Relaxed point defects in InSc3O10Ba6Se4Cu4 (Amm2)

Each is one defect in a periodic cell, named by the atoms that it adds and removes. Nearby atoms may have rearranged, and its site needn't be the most stable one. Unless it was free, the lattice is the bulk crystal's, which may come from another functional.

One O vacancy (Ba24Cu16In4O39Sc12Se16, charge +2), loosely relaxed in r2SCAN:
111
Lattice="11.845 0 0 0 11.8451 0 5.9225 -2.9613 13.954" pbc="T T T"
O 0.123 0.13 0.026
O 2.906 2.905 0.015
In 5.888 0.011 2.043
Sc 8.891 2.971 1.98
Sc 3.112 3.109 1.959
In 11.859 5.881 2.041
In 5.952 5.95 2.023
Sc 2.975 8.889 1.978
Sc 8.857 8.855 1.964
In 11.734 -0.11 2.075
O 4.457 4.457 2.243
O 10.347 7.406 2.238
O 7.409 10.344 2.244
O 4.223 1.446 2.329
O 7.416 1.502 2.289
O 10.478 1.533 2.334
O 1.445 4.211 2.332
O 7.432 4.406 2.262
O 10.331 4.415 2.297
O 1.503 7.411 2.283
O 4.408 7.43 2.266
O 7.426 7.425 2.302
O 4.417 10.331 2.295
O 10.29 10.29 2.276
O 1.536 10.481 2.323
Ba 8.842 -0.019 4.025
Ba 5.953 2.964 4.029
Ba 2.961 5.948 4.026
Ba 8.88 5.924 4.007
Ba 11.828 8.842 4.017
Ba 5.926 8.878 4.009
Ba 3.022 -0.078 4.152
Ba 11.764 3.023 4.158
Se 11.855 0.007 5.518
Se 2.944 2.949 5.518
Se 5.924 0.004 5.614
Se 8.861 2.962 5.611
Se 5.907 5.911 5.568
Se 11.847 5.924 5.622
Se 2.948 8.863 5.597
Se 8.88 8.88 5.589
Cu 10.359 1.443 6.975
Cu 7.391 1.488 7.009
Cu 13.333 1.483 6.988
Cu 4.437 1.563 6.979
Cu 4.422 4.432 6.993
Cu 13.399 4.44 6.992
Cu 7.402 4.496 6.983
Cu 10.316 4.477 7.023
Cu 4.466 7.404 6.977
Cu 7.393 7.383 6.987
Cu 10.338 7.401 6.99
Cu 13.326 7.403 7.015
Cu 4.462 10.304 7.006
Cu 7.394 10.339 6.98
Cu 10.367 10.353 6.981
Cu 13.283 10.355 6.982
Se 8.894 -0.004 8.348
Se 14.818 -0.001 8.327
Se 11.853 2.962 8.334
Se 5.925 2.983 8.374
Se 8.875 5.935 8.405
Se 14.824 5.93 8.378
Se 5.933 8.871 8.38
Se 11.844 8.892 8.37
Ba 5.932 -0.004 9.942
Ba 8.894 2.956 9.948
Ba 11.849 0.009 9.951
Ba 14.813 2.956 9.971
Ba 5.923 5.937 9.989
Ba 11.849 5.928 9.965
Ba 8.882 8.897 9.956
Ba 14.824 8.887 9.977
O 13.336 4.449 11.648
O 7.412 -1.47 11.661
O 10.367 -1.467 11.677
O 13.337 -1.469 11.688
O 16.301 -1.475 11.697
O 7.418 1.477 11.667
O 10.367 1.481 11.713
O 13.334 1.468 11.697
O 16.301 1.469 11.696
O 7.418 4.446 11.695
O 10.358 4.445 11.693
O 16.298 4.444 11.71
O 7.412 7.416 11.713
O 10.362 7.415 11.699
O 13.335 7.413 11.7
O 16.299 7.415 11.763
Sc 5.936 2.959 11.94
Sc 11.865 2.978 11.94
Sc 11.85 8.895 11.942
Sc 8.885 -0.002 11.965
Sc 14.823 -0.004 11.956
Sc 8.886 5.935 11.95
Sc 14.806 5.919 11.958
Sc 5.942 8.902 12.003
Ba 11.915 0.03 13.825
Ba 5.89 0.055 13.833
Ba 8.916 3.029 13.823
Ba 8.943 8.845 13.834
O 11.832 -2.913 13.905
O 5.974 2.935 13.904
O 11.872 2.989 13.892
Ba 14.825 2.97 13.927
Ba 5.904 5.857 13.899
O 8.874 5.926 13.95
Ba 11.854 5.939 13.928
O 14.776 5.893 13.937
Ba 14.747 8.857 13.9
O 14.816 -0.022 13.952

One O vacancy (Ba24Cu16In4O39Sc12Se16, charge +1, atomic moments summing to 0.6 μB), loosely relaxed in r2SCAN:
111
Lattice="11.845 0 0 0 11.8451 0 5.9225 -2.9613 13.954" pbc="T T T"
Ba 8.898 -0.001 0.004
O 2.895 2.895 0.012
Ba 0.006 8.894 0.005
In 5.892 0.011 2.045
Sc 8.86 2.984 1.97
Sc 3.067 3.065 1.964
In 5.949 5.946 2.028
In 11.858 5.887 2.047
Sc 2.988 8.856 1.969
Sc 8.899 8.897 1.974
In 11.869 0.021 2.097
O 4.432 4.431 2.221
O 10.358 10.356 2.25
O 4.247 1.44 2.322
O 7.371 1.53 2.283
O 10.316 1.542 2.289
O 1.442 4.242 2.325
O 7.411 4.432 2.301
O 10.316 4.436 2.281
O 1.532 7.367 2.281
O 4.435 7.408 2.304
O 7.447 7.445 2.277
O 10.366 7.435 2.251
O 1.543 10.312 2.282
O 4.439 10.314 2.275
O 7.438 10.364 2.254
Ba 8.871 -0.002 4.002
Ba 5.928 2.959 4.025
Ba 2.959 5.924 4.025
Ba 8.883 5.942 4.004
Ba 5.944 8.881 4.004
Ba 11.845 8.869 3.998
Ba 2.974 -0.08 4.091
Ba 11.765 2.974 4.096
Se 2.938 2.94 5.532
Se 5.912 -0.003 5.603
Se 11.837 -0.003 5.603
Se 8.851 2.964 5.609
Se 5.909 5.913 5.577
Se 11.843 5.914 5.611
Se 2.954 8.855 5.6
Se 8.883 8.887 5.595
Cu 4.431 1.541 6.98
Cu 7.388 1.467 7
Cu 10.339 1.467 6.989
Cu 13.33 1.487 6.994
Cu 4.412 4.42 6.994
Cu 13.385 4.436 6.988
Cu 7.407 4.494 6.981
Cu 10.315 4.467 7.007
Cu 4.467 7.409 6.979
Cu 7.394 7.386 6.989
Cu 10.356 7.409 6.986
Cu 13.309 7.402 7.008
Cu 4.449 10.314 7.001
Cu 13.303 10.338 6.99
Cu 7.393 10.357 6.985
Cu 10.359 10.35 6.988
Se 8.882 -0.001 8.375
Se 14.816 -0.002 8.352
Se 5.928 2.979 8.371
Se 11.847 2.968 8.356
Se 8.882 5.935 8.4
Se 14.822 5.932 8.374
Se 5.933 8.876 8.385
Se 11.844 8.887 8.392
Ba 5.926 0.002 9.949
Ba 11.841 0.008 9.952
Ba 8.891 2.951 9.953
Ba 14.813 2.964 9.974
Ba 5.927 5.932 9.99
Ba 11.858 5.925 9.971
Ba 8.886 8.891 9.959
Ba 14.822 8.888 9.985
O 7.41 -1.473 11.655
O 10.365 -1.474 11.686
O 13.329 -1.462 11.671
O 16.296 -1.466 11.701
O 7.411 1.477 11.681
O 10.362 1.476 11.723
O 13.326 1.475 11.673
O 16.297 1.477 11.697
O 7.424 4.439 11.676
O 10.365 4.437 11.671
O 16.294 4.447 11.697
O 13.342 4.454 11.669
O 7.422 7.409 11.71
O 10.369 7.409 11.701
O 13.34 7.407 11.694
O 16.301 7.413 11.719
Sc 14.809 0.004 11.949
Sc 11.864 2.976 11.944
Sc 8.895 5.92 11.946
Sc 11.863 8.89 11.949
Sc 8.876 -0.01 11.966
Sc 5.932 2.972 11.954
Sc 14.82 5.931 11.965
Sc 5.938 8.896 11.984
Ba 5.877 0.045 13.845
Ba 11.89 0.016 13.839
Ba 8.906 3.005 13.84
Ba 8.935 8.832 13.845
O 5.98 -2.901 13.944
O 11.835 -2.921 13.907
O 14.78 0.011 13.938
O 5.965 2.941 13.91
O 11.873 2.988 13.895
Ba 14.828 2.992 13.936
O 8.903 5.889 13.937
Ba 11.878 5.941 13.934
O 14.807 5.921 13.946

One Se vacancy (Ba24Cu16In4O40Sc12Se15, charge +2), relaxed in r2SCAN:
111
Lattice="11.845 0 0 0 11.8451 0 5.9225 -2.9613 13.954" pbc="T T T"
O 8.886 2.941 0.002
Ba 8.883 5.94 0.021
Ba 8.883 11.826 0.013
In 5.922 0.003 2.031
In 11.847 0.003 2.033
Sc 2.964 2.956 1.973
Sc 8.886 2.955 1.986
In 5.92 5.919 2.033
In 11.848 5.919 2.033
Sc 2.965 8.89 1.97
Sc 8.887 8.89 1.974
O 7.43 7.425 2.249
O 1.508 1.502 2.285
O 4.418 1.503 2.287
O 7.431 1.498 2.308
O 10.339 1.498 2.31
O 1.51 4.417 2.283
O 4.413 4.417 2.287
O 7.429 4.416 2.27
O 10.339 4.417 2.274
O 1.512 7.424 2.279
O 4.415 7.423 2.279
O 10.341 7.425 2.254
O 1.507 10.346 2.277
O 4.418 10.347 2.28
O 7.432 10.35 2.283
O 10.338 10.35 2.29
Ba 11.838 2.973 3.95
Ba 5.941 8.871 3.934
Ba 11.832 8.871 3.936
Ba 2.963 0.002 4.022
Ba 8.884 -0.002 4.022
Ba 5.936 2.972 3.951
Ba 2.961 5.916 4.003
Ba 8.882 5.923 3.989
Se 8.881 2.979 5.577
Se 5.944 5.919 5.572
Se 11.823 5.921 5.576
Se 8.888 8.86 5.565
Se 5.893 -0.003 5.711
Se 11.88 -0.004 5.708
Se 2.964 2.934 5.708
Se 2.97 8.904 5.693
Cu 4.792 1.829 6.793
Cu 12.985 1.828 6.791
Cu 4.799 10.001 6.787
Cu 12.986 9.999 6.781
Cu 7.471 1.57 7.034
Cu 10.319 1.572 6.998
Cu 7.391 4.439 6.991
Cu 10.36 4.432 6.993
Cu 4.517 4.517 7.033
Cu 13.244 4.496 6.996
Cu 4.524 7.326 6.999
Cu 13.25 7.331 7.005
Cu 7.395 7.413 6.994
Cu 10.36 7.412 6.989
Cu 7.47 10.264 6.999
Cu 10.319 10.266 7.008
Se 8.888 -0.007 8.364
Se 8.881 5.921 8.37
Se 14.801 5.922 8.383
Se 5.954 2.995 8.492
Se 11.816 2.992 8.492
Se 5.956 8.842 8.495
Se 11.815 8.844 8.484
Ba 5.962 -0.004 9.975
Ba 11.805 -0.002 9.977
Ba 8.885 2.962 10.014
Ba 14.805 2.999 9.99
Ba 5.926 5.923 10.011
Ba 11.838 5.918 10.007
Ba 14.807 8.839 9.984
Ba 8.883 8.874 10.014
O 13.342 -1.465 11.593
O 16.271 -1.464 11.593
O 13.342 1.457 11.605
O 16.27 1.456 11.601
O 7.397 -1.47 11.684
O 10.37 -1.47 11.678
O 7.398 1.461 11.681
O 10.369 1.461 11.68
O 7.4 4.438 11.713
O 10.366 4.438 11.712
O 13.336 4.435 11.691
O 16.275 4.436 11.689
O 7.4 7.4 11.717
O 10.367 7.4 11.711
O 13.336 7.403 11.682
O 16.274 7.404 11.683
Sc 5.914 2.948 11.95
Sc 11.849 2.948 11.95
Sc 5.912 8.888 11.95
Sc 11.852 8.888 11.948
Sc 8.883 -0.005 11.968
Sc 14.805 -0.007 11.996
Sc 8.882 5.919 11.977
Sc 14.805 5.921 11.97
O 11.875 -2.926 13.898
O 17.734 -2.928 13.9
Ba 5.939 0.001 13.944
O 8.887 -0.005 13.95
Ba 11.831 0 13.942
O 5.904 2.927 13.898
O 11.861 2.927 13.898
Ba 8.882 2.966 13.934
Ba 5.926 5.917 13.915
Ba 11.841 5.917 13.913
O 14.809 5.937 13.949
Ba 8.885 8.874 13.933
O 8.886 5.922 13.952

One Se vacancy (Ba24Cu16In4O40Sc12Se15, charge -2), loosely relaxed in r2SCAN:
111
Lattice="11.845 0 0 0 11.8451 0 5.9225 -2.9613 13.954" pbc="T T T"
O 11.844 11.836 0.021
Ba 2.87 -0.004 0.091
Ba 8.973 -0.005 0.093
Ba 11.846 2.863 0.096
Ba 11.844 8.971 0.097
O 1.594 1.589 2.047
O 10.253 1.589 2.041
Sc 3.002 2.999 1.957
Sc 8.841 2.997 1.957
In 5.92 5.918 2.036
Sc 2.998 8.84 1.954
Sc 8.842 8.837 1.957
O 10.25 10.248 2.047
O 1.591 10.251 2.04
In 5.921 -0.005 2.079
In 11.842 5.92 2.075
O 4.432 1.515 2.31
O 7.414 1.511 2.307
O 1.515 4.429 2.307
O 4.438 4.437 2.346
O 7.404 4.435 2.339
O 10.326 4.428 2.303
O 1.512 7.413 2.307
O 4.437 7.402 2.333
O 7.403 7.4 2.338
O 10.326 7.41 2.313
O 4.43 10.323 2.298
O 7.413 10.323 2.306
In 11.846 -0.003 2.391
Ba 2.882 -0.007 3.956
Ba 8.965 -0.001 3.959
Ba 11.839 2.884 3.962
Ba 5.928 2.963 4.031
Ba 2.961 5.925 4.03
Ba 8.879 5.913 4.03
Ba 5.916 8.877 4.023
Ba 11.844 8.964 3.96
Se 5.93 -0.001 5.557
Se 2.901 2.9 5.63
Se 8.962 2.889 5.632
Se 11.841 5.931 5.569
Se 2.894 8.964 5.614
Se 8.942 8.951 5.619
Se 5.928 5.925 5.694
Cu 4.485 -1.479 6.984
Cu 10.596 -1.27 6.955
Cu 13.001 -1.151 6.979
Cu 10.71 1.141 6.963
Cu 13.114 1.259 6.957
Cu 4.49 1.475 6.976
Cu 7.38 1.469 6.99
Cu 4.389 4.366 6.995
Cu 7.476 4.369 6.995
Cu 10.357 4.488 6.991
Cu 13.331 4.502 6.974
Cu 10.353 7.391 6.979
Cu 13.337 7.392 6.98
Cu 4.368 7.51 6.982
Cu 7.471 7.493 7.006
Cu 7.36 10.361 6.983
Se 11.85 2.992 8.347
Se 8.853 -0.016 8.366
Se 14.849 -0.01 8.37
Se 5.931 2.959 8.39
Se 8.872 5.932 8.395
Se 14.829 5.935 8.381
Se 5.922 8.884 8.404
Se 11.852 8.857 8.367
Ba 8.89 2.946 9.937
Ba 14.808 2.952 9.939
Ba 5.925 -0.012 10.016
Ba 11.848 -0.012 9.96
Ba 5.922 5.926 9.998
Ba 11.847 5.925 9.955
Ba 8.883 8.887 10.002
Ba 14.806 8.889 10
O 10.371 1.481 11.624
O 13.326 1.481 11.626
O 7.417 4.426 11.649
O 10.37 4.431 11.629
O 13.325 4.431 11.629
O 7.413 -1.478 11.734
O 10.373 -1.476 11.669
O 13.318 -1.476 11.669
O 16.279 -1.479 11.732
O 7.418 1.485 11.671
O 16.276 1.485 11.67
O 16.275 4.428 11.654
O 7.409 7.389 11.72
O 10.372 7.385 11.67
O 13.317 7.385 11.67
O 16.278 7.391 11.717
Sc 11.848 2.957 11.921
Sc 8.892 5.905 11.948
Sc 8.896 0.005 11.955
Sc 14.798 0.004 11.955
Sc 5.922 2.958 11.972
Sc 14.798 5.907 11.953
Sc 5.922 8.876 12.039
Sc 11.844 8.875 11.979
Ba 11.847 -0.024 13.905
O 9 0.109 13.921
O 14.692 0.107 13.921
O 5.923 2.967 13.924
Ba 8.869 2.958 13.895
O 11.846 2.953 13.886
Ba 14.822 2.956 13.896
O 8.988 5.804 13.917
O 14.7 5.804 13.92
Ba 11.844 5.932 13.904
O 11.845 8.881 13.929

One Se vacancy (Ba24Cu16In4O40Sc12Se15, charge -1, atomic moments summing to 0.6 μB), loosely relaxed in r2SCAN:
111
Lattice="11.845 0 0 0 11.8451 0 5.9225 -2.9613 13.954" pbc="T T T"
Ba 2.927 -0.004 0.046
Ba 8.922 -0.003 0.046
Ba 11.847 2.922 0.048
Ba 11.846 8.918 0.047
O 11.842 11.843 0
Sc 2.982 2.981 1.98
Sc 8.866 2.982 1.979
In 5.92 5.92 2.037
Sc 2.985 8.86 1.971
Sc 8.859 8.859 1.974
In 5.924 -0.003 2.085
In 11.846 5.922 2.078
In 11.845 -0.004 2.168
O 1.549 1.546 2.168
O 10.3 1.548 2.169
O 1.551 10.294 2.158
O 10.294 10.293 2.17
O 4.422 1.506 2.302
O 7.427 1.506 2.294
O 1.504 4.416 2.306
O 4.43 4.426 2.306
O 7.414 4.428 2.279
O 10.34 4.419 2.296
O 1.507 7.426 2.292
O 4.43 7.413 2.285
O 7.413 7.412 2.301
O 10.339 7.424 2.298
O 4.421 10.336 2.293
O 7.428 10.337 2.306
Ba 2.903 -0.006 4.001
Ba 8.943 0.002 4.005
Ba 11.841 2.903 4.009
Ba 5.935 2.961 4.023
Ba 2.959 5.933 4.018
Ba 8.883 5.912 4.017
Ba 5.912 8.879 4.018
Ba 11.848 8.939 4.001
Se 5.915 -0.01 5.561
Se 2.948 2.946 5.578
Se 8.911 2.919 5.586
Se 5.918 5.927 5.649
Se 11.839 5.921 5.577
Se 2.914 8.923 5.571
Se 8.902 8.905 5.584
Cu 13.326 1.467 6.93
Cu 10.385 10.37 6.945
Cu 7.383 -1.482 6.988
Cu 12.736 -0.883 6.977
Cu 10.957 0.88 6.984
Cu 4.46 1.487 6.981
Cu 7.365 1.497 6.982
Cu 4.414 4.41 6.997
Cu 7.479 4.398 6.983
Cu 10.308 4.457 6.978
Cu 13.339 4.46 6.984
Cu 7.433 7.422 6.997
Cu 10.347 7.403 6.988
Cu 13.368 7.385 6.976
Cu 4.377 7.496 6.969
Cu 4.464 10.296 6.98
Se 8.881 0.015 8.328
Se 14.823 -0.035 8.319
Se 11.824 2.963 8.317
Se 11.878 8.877 8.323
Se 5.92 2.966 8.384
Se 8.884 5.936 8.4
Se 14.824 5.922 8.381
Se 5.942 8.878 8.395
Ba 8.89 2.948 9.942
Ba 5.924 -0.003 9.984
Ba 11.85 -0.012 10.009
Ba 14.805 2.946 9.959
Ba 5.925 5.922 9.986
Ba 11.848 5.928 9.954
Ba 8.896 8.891 9.99
Ba 14.799 8.892 9.974
O 7.41 -1.478 11.714
O 10.366 -1.479 11.692
O 13.33 -1.482 11.689
O 16.286 -1.48 11.703
O 7.411 1.478 11.677
O 10.363 1.481 11.659
O 13.331 1.477 11.669
O 16.282 1.478 11.679
O 7.414 4.433 11.67
O 10.369 4.439 11.653
O 13.326 4.438 11.656
O 16.28 4.435 11.679
O 7.409 7.398 11.708
O 10.371 7.395 11.681
O 13.322 7.393 11.679
O 16.281 7.398 11.7
Sc 11.845 2.961 11.942
Sc 8.884 0.004 11.972
Sc 14.811 -0.003 11.97
Sc 5.924 2.957 11.972
Sc 8.889 5.914 11.954
Sc 14.802 5.915 11.96
Sc 5.921 8.879 12.002
Sc 11.847 8.875 11.986
Ba 11.85 -0.009 13.94
O 14.767 0.043 13.943
O 8.936 0.055 13.945
O 5.928 2.96 13.927
Ba 8.881 2.962 13.913
O 11.842 2.962 13.895
Ba 14.813 2.958 13.92
O 8.935 5.867 13.933
Ba 11.844 5.922 13.923
O 14.755 5.871 13.938
O 11.849 8.878 13.936

One Ba vacancy (Ba23Cu16In4O40Sc12Se16, charge -2), relaxed in r2SCAN:
111
Lattice="11.845 0 0 0 11.8451 0 5.9225 -2.9613 13.954" pbc="T T T"
Sc 3.011 2.962 1.948
In 5.922 0.052 2.01
Sc 8.83 2.959 1.95
In 5.923 5.869 2.011
In 11.843 5.915 2.05
Sc 2.975 8.884 1.971
Sc 8.874 8.883 1.97
In 11.845 0.008 2.051
O 1.508 1.508 2.295
O 10.336 1.506 2.291
O 1.507 4.416 2.291
O 10.334 4.415 2.29
O 1.5 7.433 2.279
O 4.418 7.425 2.286
O 7.43 7.424 2.289
O 10.345 7.433 2.282
O 1.502 10.335 2.276
O 4.416 10.344 2.286
O 7.429 10.342 2.286
O 10.345 10.334 2.28
O 4.372 1.463 2.363
O 7.469 1.461 2.362
O 4.372 4.46 2.365
O 7.47 4.458 2.363
Ba 5.923 2.961 3.936
Ba 2.957 -0.012 4.009
Ba 8.889 -0.003 4.007
Ba 11.837 2.963 3.979
Ba 2.956 5.935 4.007
Ba 8.89 5.924 4.008
Ba 5.919 8.884 3.971
Ba 11.85 8.884 3.991
Se 5.923 0 5.595
Se 11.844 -0.002 5.578
Se 2.957 2.965 5.605
Se 8.874 2.964 5.603
Se 5.923 5.928 5.599
Se 11.844 5.928 5.592
Se 2.964 8.884 5.591
Se 8.88 8.881 5.593
Cu 4.449 -1.475 6.989
Cu 7.398 -1.478 6.987
Cu 10.37 -1.473 6.991
Cu 13.32 -1.475 6.985
Cu 4.444 1.49 6.981
Cu 7.386 1.482 6.998
Cu 10.365 1.488 6.977
Cu 13.308 1.478 6.997
Cu 4.451 4.435 6.98
Cu 7.381 4.435 6.987
Cu 10.364 4.433 6.984
Cu 13.306 4.437 6.984
Cu 4.445 7.413 6.982
Cu 7.394 7.405 6.998
Cu 10.363 7.412 6.985
Cu 13.323 7.409 6.992
Se 8.887 -0.002 8.366
Se 14.804 -0.004 8.365
Se 5.919 2.963 8.395
Se 11.841 2.96 8.378
Se 8.882 5.922 8.371
Se 14.806 5.922 8.366
Se 5.923 8.884 8.386
Se 11.845 8.884 8.368
Ba 5.922 -0.003 10.007
Ba 8.877 2.967 9.972
Ba 14.809 2.962 9.971
Ba 5.924 5.922 9.988
Ba 11.841 5.924 9.996
Ba 8.879 8.874 9.975
Ba 14.812 8.878 9.974
Ba 11.849 0.001 10.05
O 10.321 -1.523 11.606
O 13.371 -1.523 11.608
O 10.322 1.521 11.607
O 13.37 1.519 11.612
O 7.409 -1.48 11.676
O 16.283 -1.482 11.678
O 7.409 1.477 11.677
O 16.283 1.477 11.677
O 7.403 4.448 11.68
O 10.359 4.443 11.666
O 13.33 4.443 11.664
O 16.287 4.447 11.678
O 7.401 7.394 11.682
O 10.362 7.401 11.665
O 13.329 7.399 11.666
O 16.288 7.394 11.68
Sc 8.94 -0.002 11.991
Sc 14.755 -0.003 11.992
Sc 5.921 2.948 11.963
Sc 11.845 2.91 11.986
Sc 8.896 5.921 11.96
Sc 14.793 5.919 11.962
Sc 5.922 8.891 11.966
Sc 11.845 8.936 11.987
Ba 8.929 -2.917 13.936
Ba 14.758 -2.922 13.935
Ba 5.924 -0.002 13.944
O 8.748 -0.003 13.946
O 14.944 -0.003 13.948
Ba 8.93 2.915 13.935
Ba 14.758 2.917 13.936
O 5.923 2.968 13.914
O 11.846 3.124 13.91
Ba 5.923 5.92 13.932
O 8.888 5.922 13.944
Ba 11.847 5.921 13.925
O 14.805 5.92 13.944
O 11.844 8.721 13.91
O 5.922 8.88 13.916

One Cu vacancy (Ba24Cu15In4O40Sc12Se16, charge -1), relaxed in r2SCAN:
111
Lattice="11.845 0 0 0 11.8451 0 5.9225 -2.9613 13.954" pbc="T T T"
Ba 2.96 0.004 0.013
Ba 0.007 2.953 0
O 2.958 8.9 0
Sc 2.97 2.965 1.987
Sc 8.894 2.962 1.977
In 5.93 5.926 2.03
Sc 2.963 8.892 1.988
Sc 8.881 8.877 1.967
In 5.919 0.005 2.054
In 11.847 -0.002 2.081
In 11.847 5.915 2.051
O 4.426 4.426 2.25
O 10.335 10.33 2.249
O 1.512 1.508 2.293
O 4.418 1.508 2.29
O 7.432 1.507 2.263
O 10.345 1.505 2.278
O 1.51 4.416 2.283
O 7.436 4.42 2.264
O 10.353 4.406 2.292
O 1.505 7.428 2.262
O 4.423 7.433 2.26
O 7.428 7.427 2.276
O 10.341 7.424 2.269
O 1.507 10.341 2.293
O 7.425 10.338 2.263
O 4.41 10.352 2.289
Ba 8.894 -0.002 4.007
Ba 5.923 2.974 4.008
Ba 2.974 5.92 4.01
Ba 8.889 5.915 4
Ba 5.918 8.885 4.001
Ba 11.843 8.888 4.015
Ba 2.946 0.017 4.069
Ba 11.863 2.941 4.063
Se 5.934 0.003 5.585
Se 11.815 -0.034 5.59
Se 3 2.995 5.598
Se 8.877 2.963 5.576
Se 5.94 5.938 5.585
Se 11.845 5.931 5.599
Se 2.97 8.881 5.577
Se 8.874 8.878 5.574
Cu 13.327 -1.456 6.99
Cu 4.403 1.478 6.987
Cu 7.409 1.489 6.988
Cu 10.391 1.478 6.972
Cu 7.403 4.44 6.983
Cu 10.344 4.444 7.013
Cu 13.32 4.396 6.979
Cu 4.459 4.461 6.982
Cu 4.432 7.404 6.98
Cu 7.418 7.412 6.987
Cu 10.341 7.399 6.987
Cu 13.339 7.415 6.99
Cu 4.454 10.353 7.012
Cu 7.393 10.356 6.979
Cu 10.359 10.357 6.989
Se 8.871 -0.004 8.375
Se 14.837 -0.037 8.37
Se 5.935 2.959 8.385
Se 11.808 2.984 8.375
Se 8.865 5.928 8.389
Se 14.808 5.928 8.385
Se 5.934 8.867 8.382
Se 11.84 8.872 8.378
Ba 11.865 0.012 9.92
Ba 14.788 2.932 9.91
Ba 5.912 -0.013 9.97
Ba 8.888 2.966 9.969
Ba 5.921 5.916 9.979
Ba 11.832 5.912 9.96
Ba 8.882 8.883 9.98
Ba 14.812 8.892 9.97
O 7.408 -1.484 11.694
O 10.367 -1.472 11.669
O 13.329 -1.48 11.681
O 16.289 -1.49 11.713
O 7.406 1.472 11.692
O 10.362 1.474 11.678
O 13.33 1.472 11.672
O 16.281 1.472 11.67
O 7.401 4.442 11.697
O 10.355 4.448 11.709
O 13.327 4.439 11.66
O 16.275 4.431 11.67
O 7.402 7.397 11.693
O 10.358 7.399 11.686
O 13.324 7.396 11.692
O 16.285 7.393 11.699
Sc 14.81 -0.008 11.948
Sc 5.915 2.95 11.95
Sc 11.844 2.958 11.931
Sc 14.801 5.91 11.947
Sc 8.886 -0.004 11.962
Sc 8.877 5.924 11.968
Sc 5.925 8.878 11.979
Sc 11.841 8.887 11.952
Ba 11.851 0 13.92
O 14.815 0.007 13.941
O 5.91 2.948 13.907
Ba 8.884 2.961 13.935
O 11.862 2.963 13.889
Ba 14.806 2.955 13.898
Ba 11.845 5.923 13.917
O 14.796 5.899 13.935
O 5.939 8.882 13.933
O 11.832 8.892 13.909
Ba 14.806 8.877 13.941
O 8.889 -0.008 13.95
Ba 17.764 5.916 13.951

One Sc vacancy (Ba24Cu16In4O40Sc11Se16, charge -3), loosely relaxed in r2SCAN:
111
Lattice="11.845 0 0 0 11.8451 0 5.9225 -2.9613 13.954" pbc="T T T"
Ba 2.961 0.054 0.012
Ba 2.961 5.864 0.008
Ba 5.98 8.883 0.007
Ba 11.792 8.883 0.008
O 8.888 2.966 0.145
Sc 2.962 2.96 1.96
Sc 2.963 8.884 1.975
Sc 8.885 8.881 1.956
In 5.924 0.001 2.054
In 11.843 0.003 2.054
Sc 8.884 2.964 2.052
In 5.927 5.92 2.053
In 11.839 5.918 2.051
O 1.531 1.483 2.327
O 4.393 1.484 2.324
O 7.412 1.493 2.33
O 10.354 1.493 2.333
O 1.528 4.438 2.314
O 4.394 4.438 2.314
O 7.415 4.434 2.345
O 10.35 4.433 2.349
O 1.507 7.431 2.302
O 4.416 7.432 2.307
O 10.36 7.45 2.328
O 7.409 7.451 2.329
O 1.509 10.336 2.312
O 4.413 10.335 2.317
O 7.407 10.312 2.314
O 10.362 10.312 2.314
Ba 2.961 -0.005 4.021
Ba 8.884 -0.021 3.969
Ba 5.905 2.963 3.974
Ba 11.863 2.964 3.975
Ba 2.959 5.926 4.008
Ba 8.882 5.944 3.987
Ba 5.923 8.879 4.015
Ba 11.846 8.88 4.012
Se 5.929 0 5.567
Se 11.84 0.003 5.573
Se 2.963 2.966 5.574
Se 8.878 2.956 5.569
Se 5.914 5.914 5.606
Se 11.85 5.926 5.601
Se 2.959 8.881 5.567
Se 8.886 8.893 5.608
Cu 7.4 -1.441 6.99
Cu 10.374 -1.447 7.007
Cu 4.465 1.513 6.971
Cu 7.404 1.457 6.985
Cu 10.357 1.468 6.977
Cu 13.3 1.514 6.988
Cu 4.412 4.429 7.013
Cu 7.406 4.425 6.977
Cu 10.356 4.424 6.977
Cu 13.352 4.441 6.985
Cu 4.41 7.409 6.992
Cu 7.406 7.4 6.99
Cu 10.366 7.412 6.986
Cu 13.356 7.416 6.999
Cu 4.463 10.332 6.98
Cu 13.296 10.339 6.974
Se 14.809 -0.002 8.256
Se 8.886 0.005 8.397
Se 5.929 2.956 8.367
Se 11.842 2.967 8.36
Se 8.888 5.917 8.352
Se 14.806 5.925 8.398
Se 5.926 8.881 8.358
Se 11.849 8.882 8.37
Ba 8.886 2.946 9.962
Ba 5.911 5.921 9.958
Ba 11.859 5.921 9.958
Ba 8.884 8.896 9.958
Ba 5.786 -0.004 10.072
Ba 11.984 -0.002 10.077
Ba 14.806 2.822 10.072
Ba 14.807 9.019 10.077
O 7.437 4.473 11.602
O 10.333 4.473 11.602
O 7.437 7.369 11.601
O 10.333 7.368 11.598
O 13.184 -1.627 11.713
O 16.432 -1.627 11.712
O 7.437 -1.493 11.673
O 10.332 -1.494 11.677
O 7.437 1.489 11.679
O 10.332 1.489 11.68
O 13.183 1.623 11.71
O 16.434 1.623 11.704
O 13.316 4.473 11.672
O 16.299 4.472 11.672
O 13.316 7.367 11.681
O 16.299 7.367 11.677
Sc 8.884 -0.004 11.966
Sc 5.974 3.012 11.964
Sc 11.795 3.01 11.966
Sc 8.885 5.921 11.954
Sc 14.807 5.919 11.964
Sc 5.975 8.83 11.965
Sc 11.795 8.831 11.967
Ba 14.806 -2.701 13.703
Ba 12.104 -0.003 13.705
Ba 17.514 -0.003 13.697
Ba 14.806 2.703 13.696
O 8.883 -0.006 13.948
O 5.981 3.024 13.93
O 11.782 3.029 13.932
O 8.888 5.925 13.95
O 14.81 5.91 13.946
O 5.992 8.816 13.932
O 11.772 8.814 13.933
